Relaxed structures: P6/mmm YGa2(10-11) on P63/mmc K3Bi(0001)

6 cells of YGa2(10-11) on 4 of K3Bi(0001), with [10-1-2] along [1-100]; the film is strained by −1.9% and −2.9% in the plane and +1.8% along its normal. The learned potential PET-MAD placed the film on the substrate, for up to three pairs of terminations. DFT then relaxed up to 6 Å on each side of the interface, with the rest of the substrate held and the rest of the film rigid, and the same atoms of each slab alone.

The interface (20 Bi, 60 Ga, 60 K and 30 Y atoms), relaxed in r2SCAN+rVV10:
170
Lattice="0 10.615 0 -12.2572 0 0 0 0 53.76" pbc="T T F"
K -12.252 3.541 7.307
K -6.123 3.541 7.307
K -9.187 8.849 7.307
K -3.059 8.849 7.307
K -12.25 0.003 9.147
K -6.122 0.003 9.147
Bi -9.186 1.774 9.074
Bi -3.058 1.774 9.074
K -9.186 5.31 9.147
K -3.058 5.31 9.147
Bi -12.251 7.082 9.074
Bi -6.122 7.082 9.074
K -6.132 3.537 10.954
K -0.004 3.537 10.954
K -9.197 8.845 10.954
K -3.068 8.845 10.954
K -9.193 1.769 12.758
K -3.064 1.769 12.758
K -6.129 7.077 12.758
K 0 7.077 12.758
K -6.129 0 14.572
K 0 0 14.572
Bi -6.129 3.538 14.572
Bi 0 3.538 14.572
K -9.193 5.308 14.572
K -3.064 5.308 14.572
Bi -9.193 8.846 14.572
Bi -3.064 8.846 14.572
K -9.193 1.769 16.387
K -3.064 1.769 16.387
K -6.129 7.077 16.387
K 0 7.077 16.387
K -6.129 3.538 18.186
K 0 3.538 18.186
K -9.193 8.846 18.186
K -3.064 8.846 18.186
K -6.129 0 20.001
K 0 0 20.001
Bi -9.193 1.769 20.001
Bi -3.064 1.769 20.001
K -9.193 5.308 20.001
K -3.064 5.308 20.001
Bi -6.129 7.077 20.001
Bi 0 7.077 20.001
K -6.129 3.538 21.816
K 0 3.538 21.816
K -9.193 8.846 21.816
K -3.064 8.846 21.816
K -9.193 1.769 23.614
K -3.064 1.769 23.614
K -6.129 7.077 23.614
K 0 7.077 23.614
K -6.129 0 25.429
K 0 0 25.429
Bi -6.129 3.538 25.429
Bi 0 3.538 25.429
K -9.193 5.308 25.429
K -3.064 5.308 25.429
Bi -9.193 8.846 25.429
Bi -3.064 8.846 25.429
K -9.193 1.769 27.244
K -3.064 1.769 27.244
K -6.129 7.077 27.244
K 0 7.077 27.244
K -12.103 3.62 28.944
K -3.189 8.948 28.936
K -6.266 3.472 28.977
K -9.082 8.768 28.971
Bi -3.058 1.8 30.883
Bi -0.015 7.11 30.884
Bi -9.2 1.777 30.984
K -3.044 5.396 31.02
Bi -6.131 7.091 30.956
K -0.03 0.079 31.107
K -9.125 5.215 31.703
K -6.199 10.542 31.652
K -5.761 3.64 32.212
K -0.2 3.668 32.19
K -9.523 8.918 32.207
K -2.925 8.954 32.187
Ga -2.643 5.12 34.608
Ga -0.554 10.433 34.634
Y -2.664 1.821 34.746
Ga -10.757 5.114 34.791
Y -0.527 7.125 34.772
Ga -4.698 10.429 34.781
Ga -6.738 5.078 34.887
Ga -8.725 10.389 34.903
Y -4.736 7.103 35.035
Y -10.724 1.797 35.065
Y -6.745 1.79 35.277
Y -8.72 7.092 35.3
Ga -0.595 4.074 35.45
Ga -2.608 9.381 35.446
Ga -8.764 4.024 35.534
Ga -4.647 4.036 35.466
Ga -10.81 9.334 35.46
Ga -6.692 9.327 35.516
Ga -0.604 2.394 37.217
Ga -2.601 7.704 37.214
Ga -4.629 2.419 37.305
Ga -10.828 7.736 37.321
Ga -8.765 2.447 37.404
Ga -6.69 7.76 37.401
Y -2.618 4.693 37.823
Y -0.585 10 37.83
Y -10.812 4.698 37.889
Y -6.697 4.708 37.928
Y -8.76 10.016 37.933
Y -4.647 10.003 37.884
Ga -10.835 1.726 38.334
Ga -4.625 7.032 38.332
Ga -0.601 7.044 38.348
Ga -6.686 1.738 38.361
Ga -2.603 1.74 38.353
Ga -8.767 7.047 38.365
Ga -10.794 0.137 40.125
Ga -6.708 0.137 40.125
Ga -2.622 0.137 40.125
Ga -8.751 5.444 40.125
Ga -4.665 5.444 40.125
Ga -0.58 5.444 40.125
Y -8.751 2.402 40.59
Y -4.665 2.402 40.59
Y -0.579 2.402 40.59
Y -10.793 7.71 40.59
Y -6.708 7.71 40.59
Y -2.622 7.71 40.59
Ga -10.794 4.669 41.055
Ga -6.708 4.669 41.055
Ga -2.622 4.669 41.055
Ga -8.751 9.976 41.055
Ga -4.665 9.976 41.055
Ga -0.58 9.976 41.055
Ga -10.797 3.08 42.843
Ga -6.712 3.08 42.843
Ga -2.626 3.08 42.843
Ga -8.755 8.387 42.843
Ga -4.669 8.387 42.843
Ga -0.583 8.387 42.843
Y -10.794 0.062 43.285
Y -6.708 0.062 43.285
Y -2.622 0.062 43.285
Y -8.751 5.369 43.285
Y -4.665 5.369 43.285
Y -0.579 5.369 43.285
Ga -8.755 2.28 43.818
Ga -4.669 2.28 43.818
Ga -0.583 2.28 43.818
Ga -10.797 7.588 43.818
Ga -6.712 7.588 43.818
Ga -2.626 7.588 43.818
Ga -8.76 0.661 45.685
Ga -4.674 0.661 45.685
Ga -0.589 0.661 45.685
Ga -10.803 5.968 45.685
Ga -6.717 5.968 45.685
Ga -2.631 5.968 45.685
Y -10.803 2.91 46.021
Y -6.717 2.91 46.021
Y -2.631 2.91 46.021
Y -8.76 8.217 46.021
Y -4.674 8.217 46.021
Y -0.588 8.217 46.021
Ga -8.76 4.908 46.456
Ga -4.674 4.908 46.456
Ga -0.589 4.908 46.456
Ga -10.803 10.216 46.456
Ga -6.717 10.216 46.456
Ga -2.631 10.216 46.456

The strained slab of P6/mmm YGa2(10-11) alone (60 Ga and 30 Y atoms), relaxed in r2SCAN+rVV10:
90
Lattice="0 10.615 0 -12.2572 0 0 0 0 25.6" pbc="T T F"
Ga -10.794 5.026 6.912
Ga -6.709 5.027 6.912
Ga -2.623 5.027 6.912
Ga -8.751 10.335 6.913
Ga -4.666 10.334 6.913
Ga -0.58 10.334 6.913
Y -10.795 1.734 7.338
Y -6.709 1.734 7.338
Y -2.623 1.734 7.338
Y -8.752 7.041 7.338
Y -4.666 7.041 7.338
Y -0.58 7.041 7.338
Ga -8.752 3.99 7.682
Ga -4.666 3.991 7.682
Ga -0.58 3.99 7.682
Ga -10.794 9.297 7.682
Ga -6.709 9.297 7.682
Ga -2.623 9.297 7.682
Ga -8.752 2.373 9.533
Ga -4.666 2.373 9.533
Ga -0.58 2.373 9.533
Ga -10.795 7.682 9.534
Ga -6.709 7.682 9.534
Ga -2.623 7.681 9.534
Y -10.795 4.644 10.081
Y -6.709 4.644 10.081
Y -2.623 4.644 10.081
Y -8.752 9.952 10.082
Y -4.666 9.952 10.082
Y -0.58 9.952 10.082
Ga -10.795 1.684 10.569
Ga -6.709 1.684 10.569
Ga -2.623 1.684 10.569
Ga -8.752 6.991 10.569
Ga -4.666 6.991 10.569
Ga -0.58 6.991 10.569
Ga -10.795 0.085 12.34
Ga -6.709 0.085 12.34
Ga -2.623 0.085 12.34
Ga -8.752 5.392 12.34
Ga -4.666 5.392 12.34
Ga -0.58 5.392 12.34
Y -8.751 2.35 12.805
Y -4.666 2.35 12.805
Y -0.58 2.35 12.805
Y -10.794 7.657 12.805
Y -6.709 7.657 12.805
Y -2.623 7.657 12.805
Ga -10.795 4.616 13.27
Ga -6.709 4.616 13.27
Ga -2.623 4.616 13.27
Ga -8.752 9.924 13.27
Ga -4.666 9.924 13.27
Ga -0.58 9.924 13.27
Ga -10.798 3.027 15.058
Ga -6.712 3.027 15.058
Ga -2.627 3.027 15.058
Ga -8.755 8.335 15.058
Ga -4.67 8.335 15.058
Ga -0.584 8.335 15.058
Y -10.794 0.009 15.5
Y -6.709 0.009 15.5
Y -2.623 0.009 15.5
Y -8.752 5.317 15.5
Y -4.666 5.317 15.5
Y -0.58 5.317 15.5
Ga -8.755 2.228 16.033
Ga -4.67 2.228 16.033
Ga -0.584 2.228 16.033
Ga -10.798 7.535 16.033
Ga -6.712 7.535 16.033
Ga -2.627 7.535 16.033
Ga -8.761 0.609 17.901
Ga -4.675 0.609 17.901
Ga -0.589 0.609 17.901
Ga -10.803 5.916 17.901
Ga -6.718 5.916 17.901
Ga -2.632 5.916 17.901
Y -10.803 2.857 18.236
Y -6.718 2.857 18.236
Y -2.632 2.857 18.236
Y -8.761 8.165 18.236
Y -4.675 8.165 18.236
Y -0.589 8.165 18.236
Ga -8.761 4.856 18.671
Ga -4.675 4.856 18.671
Ga -0.589 4.856 18.671
Ga -10.803 10.163 18.671
Ga -6.718 10.163 18.671
Ga -2.632 10.163 18.671
